Relaxed surfaces of Pt14Te25 (Cm)

Miller indices refer to the conventional cell with roughly a = 7.0 Å, b = 52.3 Å, c = 5.2 Å, beta = 90.0°. A slab's termination, or an adsorbate's site, needn't be the most stable one. Unless it was free, the lattice is the bulk crystal's, which may come from another functional.

A (001) slab (28 Pt and 50 Te atoms), relaxed in RPBE with the first 26 atoms held:
78
Lattice="7.1317 0 0 3.5659 26.49 0 0 0 23.2666" pbc="T T F"
Te 3.619 1.951 10.213
Te 7.185 24.539 10.213
Te 7.16 3.953 10.275
Te 3.61 6.048 10.296
Te 7.163 8.094 10.283
Te 3.594 10.155 10.293
Te 7.162 12.212 10.3
Te 3.596 14.278 10.3
Te 7.16 16.335 10.293
Te 3.597 18.396 10.283
Te 7.176 20.442 10.296
Te 3.594 22.538 10.275
Pt 7.073 0 10.64
Te 5.31 0 12.627
Te 4.81 4.009 13.048
Te 8.376 22.481 13.048
Te 1.212 1.89 13.059
Te 1.253 6.05 13.06
Te 4.827 8.098 13.067
Te 8.392 10.165 13.074
Te 4.83 12.216 13.075
Te 8.396 14.274 13.075
Te 4.826 16.325 13.074
Te 8.393 18.392 13.067
Te 4.819 20.44 13.06
Te 4.778 24.6 13.059
Te 4.856 0 7.484
Te 4.79 4.006 7.547
Te 1.215 6.076 7.547
Te 4.78 20.414 7.547
Te 8.356 22.484 7.547
Te 1.162 1.964 7.567
Te 4.783 8.102 7.562
Te 8.352 10.166 7.568
Te 4.784 12.218 7.57
Te 8.35 14.272 7.57
Te 4.786 16.324 7.568
Te 8.349 18.388 7.562
Te 4.728 24.526 7.567
Pt 2.328 0 8.922
Pt 5.968 1.953 8.931
Pt 2.408 4.015 8.907
Pt 5.976 6.037 8.931
Pt 2.41 8.108 8.942
Pt 5.975 10.155 8.944
Pt 2.409 16.335 8.944
Pt 5.976 18.382 8.942
Pt 9.541 20.453 8.931
Pt 5.974 22.475 8.907
Pt 9.534 24.537 8.931
Pt 2.409 12.219 8.952
Pt 5.975 14.271 8.952
Pt 5.993 1.988 14.325
Pt 9.558 24.502 14.325
Pt 2.45 4.002 14.394
Pt 6.011 6.039 14.413
Pt 2.448 8.103 14.412
Pt 6.015 10.156 14.42
Pt 2.45 12.217 14.423
Pt 6.016 14.273 14.423
Pt 2.449 16.334 14.42
Pt 6.014 18.387 14.412
Pt 9.577 20.451 14.413
Pt 6.016 22.488 14.394
Pt 2.32 0 14.538
Pt 6.986 0 15.699
Te 3.671 1.935 15.752
Te 7.204 3.961 15.784
Te 3.638 6.051 15.787
Te 7.207 8.099 15.794
Te 3.639 10.156 15.797
Te 7.205 12.216 15.803
Te 3.64 14.274 15.803
Te 7.205 16.334 15.797
Te 3.641 18.391 15.794
Te 7.204 20.439 15.787
Te 3.638 22.529 15.784
Te 7.237 24.555 15.752

A (001) slab (28 Pt and 50 Te atoms), relaxed in RPBE with the first 39 atoms held:
78
Lattice="7.1317 0 0 3.5659 26.49 0 0 0 23.2666" pbc="T T F"
Te 7.204 3.961 6.232
Te 3.638 6.051 6.23
Te 7.207 8.099 6.222
Te 3.639 10.156 6.22
Te 7.205 12.216 6.214
Te 3.64 14.274 6.214
Te 7.205 16.334 6.22
Te 3.641 18.391 6.222
Te 7.204 20.439 6.23
Te 3.638 22.529 6.232
Pt 6.986 0 6.318
Te 3.671 1.935 6.265
Te 7.237 24.555 6.265
Pt 2.32 0 7.479
Pt 2.45 4.002 7.622
Pt 6.011 6.039 7.604
Pt 2.448 8.103 7.605
Pt 6.015 10.156 7.596
Pt 2.45 12.217 7.594
Pt 6.016 14.273 7.594
Pt 2.449 16.334 7.596
Pt 6.014 18.387 7.605
Pt 9.577 20.451 7.604
Pt 6.016 22.488 7.622
Pt 5.993 1.988 7.691
Pt 9.558 24.502 7.691
Te 4.827 8.098 8.95
Te 8.392 10.165 8.943
Te 4.83 12.216 8.942
Te 8.396 14.274 8.942
Te 4.826 16.325 8.943
Te 8.393 18.392 8.95
Te 1.212 1.89 8.958
Te 4.81 4.009 8.969
Te 1.253 6.05 8.957
Te 4.819 20.44 8.957
Te 8.376 22.481 8.969
Te 4.778 24.6 8.958
Te 5.31 0 9.39
Pt 7.086 0 11.461
Te 3.487 2.077 11.761
Te 7.053 24.413 11.761
Te 7.104 4.178 11.956
Te 3.538 22.312 11.956
Te 3.547 6.254 12.262
Te 7.112 20.236 12.262
Te 7.127 8.27 12.544
Te 3.561 18.22 12.544
Te 3.571 10.275 12.762
Te 7.137 16.215 12.762
Te 7.141 12.253 12.882
Te 3.575 14.237 12.882
Pt 2.274 0 13.031
Pt 5.9 1.998 13.054
Pt 9.465 24.492 13.054
Pt 2.343 4.045 13.324
Pt 5.909 22.445 13.324
Pt 5.922 6.063 13.595
Pt 9.487 20.427 13.595
Pt 2.364 8.117 13.888
Pt 5.93 18.373 13.888
Pt 5.937 10.154 14.114
Pt 2.372 16.336 14.114
Pt 2.374 12.217 14.238
Pt 5.94 14.273 14.238
Te 4.751 0 14.398
Te 1.077 1.903 14.441
Te 4.642 24.587 14.441
Te 4.721 3.861 14.662
Te 8.287 22.629 14.662
Te 1.163 5.902 14.965
Te 4.728 20.588 14.965
Te 4.748 7.939 15.238
Te 8.314 18.551 15.238
Te 8.324 10.049 15.47
Te 4.758 16.441 15.47
Te 4.762 12.173 15.597
Te 8.328 14.317 15.597

A (001) slab with OH added as an adsorbate (1 H, 1 O, 28 Pt and 50 Te atoms), relaxed in RPBE with the first 39 atoms held:
80
Lattice="7.1317 0 0 3.5659 26.49 0 0 0 23.2666" pbc="T T F"
Te 7.204 3.961 6.232
Te 3.638 6.051 6.23
Te 7.207 8.099 6.222
Te 3.639 10.156 6.22
Te 7.205 12.216 6.214
Te 3.64 14.274 6.214
Te 7.205 16.334 6.22
Te 3.641 18.391 6.222
Te 7.204 20.439 6.23
Te 3.638 22.529 6.232
Pt 6.986 0 6.318
Te 3.671 1.935 6.265
Te 7.237 24.555 6.265
Pt 2.32 0 7.479
Pt 2.45 4.002 7.622
Pt 6.011 6.039 7.604
Pt 2.448 8.103 7.605
Pt 6.015 10.156 7.596
Pt 2.45 12.217 7.594
Pt 6.016 14.273 7.594
Pt 2.449 16.334 7.596
Pt 6.014 18.387 7.605
Pt 9.577 20.451 7.604
Pt 6.016 22.488 7.622
Pt 5.993 1.988 7.691
Pt 9.558 24.502 7.691
Te 4.827 8.098 8.95
Te 8.392 10.165 8.943
Te 4.83 12.216 8.942
Te 8.396 14.274 8.942
Te 4.826 16.325 8.943
Te 8.393 18.392 8.95
Te 1.212 1.89 8.958
Te 4.81 4.009 8.969
Te 1.253 6.05 8.957
Te 4.819 20.44 8.957
Te 8.376 22.481 8.969
Te 4.778 24.6 8.958
Te 5.31 0 9.39
Pt 0.033 0.038 11.308
Te 7.066 24.58 11.696
Te 3.52 2.341 11.893
Te 3.55 22.449 11.852
Te 7.05 4.393 12.132
Te 7.119 20.388 12.154
Te 3.488 6.46 12.4
Te 3.558 18.364 12.445
Te 7.084 8.451 12.641
Te 7.127 16.362 12.692
Te 3.533 10.441 12.822
Te 7.124 12.423 12.881
Te 3.56 14.387 12.85
Pt 2.313 0.159 12.989
Pt 5.942 2.142 13.015
Pt 9.493 24.619 12.95
Pt 5.918 22.593 13.223
Pt 2.304 4.259 13.487
Pt 9.492 20.572 13.486
Pt 5.855 6.281 13.745
Pt 5.925 18.533 13.787
Pt 2.312 8.321 14.004
Pt 2.359 16.505 14.044
Pt 5.899 10.362 14.163
Pt 5.92 14.458 14.209
Te 4.816 0.145 14.313
Pt 2.346 12.411 14.256
Te 4.656 24.728 14.342
Te 1.054 2.013 14.438
Te 8.291 22.761 14.573
Te 4.727 20.743 14.86
Te 4.598 4.185 14.955
Te 1.089 6.114 15.1
Te 8.304 18.725 15.143
Te 4.708 8.191 15.347
Te 4.742 16.64 15.401
Te 8.278 10.284 15.54
Te 4.736 12.398 15.615
Te 8.306 14.53 15.571
O 3.756 5.201 16.586
H 4.452 5.29 17.262

A (001) slab with OH added as an adsorbate (1 H, 1 O, 28 Pt and 50 Te atoms), relaxed in RPBE with the first 39 atoms held:
80
Lattice="7.1317 0 0 3.5659 26.49 0 0 0 23.2666" pbc="T T F"
Te 4.856 0 6.234
Te 1.162 1.964 6.317
Te 4.79 4.006 6.297
Te 1.215 6.076 6.297
Te 4.783 8.102 6.312
Te 8.352 10.166 6.318
Te 4.784 12.218 6.32
Te 8.35 14.272 6.32
Te 4.786 16.324 6.318
Te 8.349 18.388 6.312
Te 4.78 20.414 6.297
Te 8.356 22.484 6.297
Te 4.728 24.526 6.317
Pt 2.328 0 7.672
Pt 5.968 1.953 7.681
Pt 2.408 4.015 7.657
Pt 5.976 6.037 7.681
Pt 2.41 8.108 7.692
Pt 5.975 10.155 7.694
Pt 2.409 12.219 7.702
Pt 5.975 14.271 7.702
Pt 2.409 16.335 7.694
Pt 5.976 18.382 7.692
Pt 9.541 20.453 7.681
Pt 5.974 22.475 7.657
Pt 9.534 24.537 7.681
Te 3.619 1.951 8.963
Te 7.16 3.953 9.025
Te 3.61 6.048 9.046
Te 7.163 8.094 9.033
Te 3.594 10.155 9.043
Te 7.162 12.212 9.05
Te 3.596 14.278 9.05
Te 7.16 16.335 9.043
Te 3.597 18.396 9.033
Te 7.176 20.442 9.046
Te 3.594 22.538 9.025
Te 7.185 24.539 8.963
Pt 7.073 0 9.39
Te 5.393 0.022 11.494
Te 1.404 2.061 11.99
Te 4.964 24.488 11.993
Te 4.941 4.198 12.182
Te 8.506 22.342 12.191
Te 1.353 6.283 12.454
Te 4.913 20.258 12.468
Te 4.915 8.289 12.744
Te 8.481 18.26 12.76
Te 8.471 10.3 12.953
Te 4.902 16.249 12.963
Te 4.9 12.28 13.072
Te 8.466 14.272 13.077
Pt 6.145 2.029 13.235
Pt 9.709 24.511 13.241
Pt 2.524 0.03 13.295
Pt 2.57 4.072 13.502
Pt 6.135 22.473 13.511
Pt 6.115 6.078 13.798
Pt 9.678 20.465 13.818
Pt 2.544 8.139 14.082
Pt 6.109 18.405 14.096
Pt 6.106 10.178 14.305
Pt 2.538 16.367 14.32
Pt 2.536 12.245 14.428
Pt 6.101 14.301 14.432
Pt 0.175 0.008 14.561
Te 3.819 1.935 14.643
Te 7.374 24.615 14.644
Te 7.328 3.854 14.876
Te 3.767 22.69 14.891
Te 3.737 5.922 15.159
Te 7.299 20.626 15.171
Te 7.292 7.964 15.429
Te 3.728 18.579 15.448
Te 3.718 10.076 15.66
Te 7.281 16.465 15.673
Te 7.279 12.197 15.785
Te 3.715 14.341 15.791
O 5.916 0.165 16.01
H 9.555 25.858 16.566

A (001) slab with O2H added as an adsorbate (1 H, 2 O, 28 Pt and 50 Te atoms), relaxed in RPBE with the first 39 atoms held:
81
Lattice="7.1317 0 0 3.5659 26.49 0 0 0 23.2666" pbc="T T F"
Te 4.856 0 6.234
Te 1.162 1.964 6.317
Te 4.79 4.006 6.297
Te 1.215 6.076 6.297
Te 4.783 8.102 6.312
Te 8.352 10.166 6.318
Te 4.784 12.218 6.32
Te 8.35 14.272 6.32
Te 4.786 16.324 6.318
Te 8.349 18.388 6.312
Te 4.78 20.414 6.297
Te 8.356 22.484 6.297
Te 4.728 24.526 6.317
Pt 2.328 0 7.672
Pt 5.968 1.953 7.681
Pt 2.408 4.015 7.657
Pt 5.976 6.037 7.681
Pt 2.41 8.108 7.692
Pt 5.975 10.155 7.694
Pt 2.409 12.219 7.702
Pt 5.975 14.271 7.702
Pt 2.409 16.335 7.694
Pt 5.976 18.382 7.692
Pt 9.541 20.453 7.681
Pt 5.974 22.475 7.657
Pt 9.534 24.537 7.681
Te 3.619 1.951 8.963
Te 7.16 3.953 9.025
Te 3.61 6.048 9.046
Te 7.163 8.094 9.033
Te 3.594 10.155 9.043
Te 7.162 12.212 9.05
Te 3.596 14.278 9.05
Te 7.16 16.335 9.043
Te 3.597 18.396 9.033
Te 7.176 20.442 9.046
Te 3.594 22.538 9.025
Te 7.185 24.539 8.963
Pt 7.073 0 9.39
Te 5.477 0.022 11.555
Te 5.056 24.47 12.045
Te 1.491 2.075 12.07
Te 8.602 22.33 12.248
Te 5.033 4.207 12.281
Te 5.017 20.259 12.538
Te 1.45 6.276 12.576
Te 8.579 18.25 12.823
Te 5.011 8.28 12.855
Te 5.001 16.242 13.033
Te 1.436 10.287 13.054
Te 4.998 12.269 13.16
Te 8.566 14.263 13.154
Pt 2.593 0.023 13.349
Pt 6.235 2.02 13.312
Pt 9.799 24.511 13.295
Pt 2.665 4.066 13.614
Pt 6.229 22.465 13.572
Pt 6.209 6.073 13.913
Pt 9.778 20.462 13.877
Pt 2.64 8.134 14.197
Pt 6.208 18.402 14.161
Pt 6.202 10.175 14.408
Pt 2.637 16.364 14.389
Pt 2.634 12.242 14.517
Pt 6.2 14.298 14.509
Pt 0.25 0.03 14.665
Te 3.895 1.906 14.71
Te 7.468 24.615 14.696
Te 3.854 22.692 14.944
Te 7.415 3.835 14.975
Te 7.399 20.621 15.236
Te 3.834 5.916 15.275
Te 7.387 7.964 15.543
Te 3.825 18.578 15.513
Te 7.379 16.466 15.741
Te 3.815 10.081 15.763
Te 7.377 12.203 15.872
Te 3.813 14.344 15.867
O 9.757 26.253 16.229
H 5.968 1.368 17.246
O 6.641 0.657 17.302
